Relaxed crystal structures

TlGeF5 (C2/c), relaxed in r2SCAN:
{"group": "C2/c", "cell": {"a": 7.711, "b": 7.693, "c": 7.398, "beta": 92.88}, "sites": [["Tl", "4e", 0, 0.4747, 0.25], ["Ge", "4a", 0, 0, 0], ["F", "4e", 0, 0.0655, 0.25], ["F", "8f", 0.0573, 0.2159, 0.5574], ["F", "8f", 0.2225, 0.0548, 0.9967]]}

Ge5F12 (P21/c), relaxed in r2SCAN:
{"group": "P2_1/c", "cell": {"a": 8.446, "b": 7.688, "c": 7.903, "beta": 93.67}, "sites": [["Ge", "2a", 0, 0, 0], ["Ge", "4e", 0.2026, 0.0584, 0.6282], ["Ge", "4e", 0.3927, 0.6344, 0.6764], ["F", "4e", 0.0458, 0.1423, 0.1706], ["F", "4e", 0.1385, 0.6578, 0.5951], ["F", "4e", 0.1624, 0.0965, 0.8856], ["F", "4e", 0.3328, 0.567, 0.881], ["F", "4e", 0.3473, 0.6247, 0.2324], ["F", "4e", 0.3717, 0.2046, 0.6664]]}

GeF3 (Fm-3m), relaxed in r2SCAN:
{"group": "Fm-3m", "cell": {"a": 8.053}, "sites": [["Ge", "4a", 0, 0, 0], ["Ge", "4b", 0.5, 0.5, 0.5], ["F", "24e", 0.2241, 0, 0]]}

Ge7F16 (Cc), relaxed in r2SCAN:
{"group": "Cc", "cell": {"a": 18.087, "b": 7.551, "c": 10.175, "beta": 89.98}, "sites": [["Ge", "4a", 0, 0.0541, 0], ["Ge", "4a", 0.0706, 0.419, 0.6669], ["Ge", "4a", 0.1356, 0.1468, 0.2887], ["Ge", "4a", 0.2199, 0.322, 0.9478], ["Ge", "4a", 0.2829, 0.1704, 0.605], ["Ge", "4a", 0.3524, 0.398, 0.2403], ["Ge", "4a", 0.4264, 0.064, 0.8942], ["F", "4a", 0.0616, 0.1405, 0.4325], ["F", "4a", 0.0702, 0.3295, 0.2165], ["F", "4a", 0.0795, 0.0176, 0.708], ["F", "4a", 0.1431, 0.4544, 0.8979], ["F", "4a", 0.1614, 0.1462, 0.0009], ["F", "4a", 0.2203, 0.4253, 0.1059], ["F", "4a", 0.2222, 0.2261, 0.7805], ["F", "4a", 0.2826, 0.4997, 0.3866], ["F", "4a", 0.3001, 0.1955, 0.9876], ["F", "4a", 0.339, 0.0262, 0.7043], ["F", "4a", 0.3484, 0.3658, 0.6611], ["F", "4a", 0.3768, 0.137, 0.4484], ["F", "4a", 0.4306, 0.4957, 0.3468], ["F", "4a", 0.4484, 0.3808, 0.0871], ["F", "4a", 0.4915, 0.1081, 0.2922], ["F", "4a", 0.4952, 0.0063, 0.046]]}

Tl2GeF6 (P-3m1), relaxed in r2SCAN:
{"group": "P-3m1", "cell": {"a": 5.843, "c": 4.83}, "sites": [["Tl", "2d", "1/3", "2/3", 0.3003], ["Ge", "1a", 0, 0, 0], ["F", "6i", 0.1476, 0.8524, 0.7889]]}

Tl3GeF7 (P4/mbm), relaxed in r2SCAN:
{"group": "P4/mbm", "cell": {"a": 7.965, "c": 5.948}, "sites": [["Tl", "2a", 0, 0, 0], ["Tl", "4h", 0.1963, 0.6963, 0.5], ["Ge", "2d", 0, 0.5, 0], ["F", "2b", 0, 0, 0.5], ["F", "4g", 0.16, 0.66, 0], ["F", "8k", 0.3877, 0.8877, 0.2161]]}

Tl2F3 (C2/m), relaxed in r2SCAN:
{"group": "C2/m", "cell": {"a": 16.141, "b": 4.527, "c": 5.501, "beta": 99.14}, "sites": [["Tl", "4i", 0.05, 0, 0.3263], ["Tl", "4i", 0.3035, 0, 0.2439], ["F", "4i", 0.0852, 0, 0.971], ["F", "4i", 0.1864, 0, 0.506], ["F", "4i", 0.4152, 0, 0.6556]]}

Tl3F5 (Pnma), relaxed in r2SCAN:
{"group": "Pnma", "cell": {"a": 11.129, "b": 7.393, "c": 6.821}, "sites": [["Tl", "4c", 0.0017, 0.25, 0.058], ["Tl", "8d", 0.1705, 0.0015, 0.5317], ["F", "4c", 0.0185, 0.25, 0.3783], ["F", "4c", 0.1607, 0.25, 0.8804], ["F", "4c", 0.314, 0.25, 0.3507], ["F", "8d", 0.0725, 0.5375, 0.1489]]}

Tl2F5 (C2/c), relaxed in r2SCAN:
{"group": "C2/c", "cell": {"a": 12.773, "b": 5.213, "c": 5.945, "beta": 100.51}, "sites": [["Tl", "8f", 0.1163, 0.2268, 0.0899], ["F", "4e", 0, 0.9303, 0.25], ["F", "8f", 0.085, 0.3886, 0.4231], ["F", "8f", 0.2153, 0.0762, 0.8276]]}
